Relaxed crystal structures

Li3Fe2CrO6 (C2/m), relaxed in r2SCAN+U:
{"group": "C2/m", "cell": {"a": 12.825, "b": 2.942, "c": 5.888, "beta": 103.59}, "sites": [["Li", "2a", 0, 0, 0], ["Li", "4i", 0.3348, 0, 0.6678], ["Fe", "4i", 0.3339, 0, 0.1694], ["Cr", "2c", 0, 0, 0.5], ["O", "4i", 0.1603, 0, 0.5906], ["O", "4i", 0.17, 0, 0.0721], ["O", "4i", 0.4964, 0, 0.2675]]}

Na2FeRhO4 (R-3m), relaxed in r2SCAN+U:
{"group": "R-3m", "cell": {"a": 3.072, "c": 31.436}, "sites": [["Fe", "3a", 0, 0, 0], ["Rh", "3b", 0, 0, 0.5], ["Na", "6c", 0, 0, 0.249], ["O", "6c", 0, 0, 0.1332], ["O", "6c", 0, 0, 0.3674]]}

Na2CoFeO4 (R-3m), relaxed in r2SCAN+U:
{"group": "R-3m", "cell": {"a": 3.023, "c": 31.817}, "sites": [["Fe", "3a", 0, 0, 0], ["Co", "3b", 0, 0, 0.5], ["Na", "6c", 0, 0, 0.2492], ["O", "6c", 0, 0, 0.1336], ["O", "6c", 0, 0, 0.3676]]}

Na2FeGaO4 (R-3m), relaxed in r2SCAN+U:
{"group": "R-3m", "cell": {"a": 3.002, "c": 31.999}, "sites": [["Fe", "3a", 0, 0, 0], ["Ga", "3b", 0, 0, 0.5], ["Na", "6c", 0, 0, 0.2494], ["O", "6c", 0, 0, 0.1339], ["O", "6c", 0, 0, 0.3676]]}
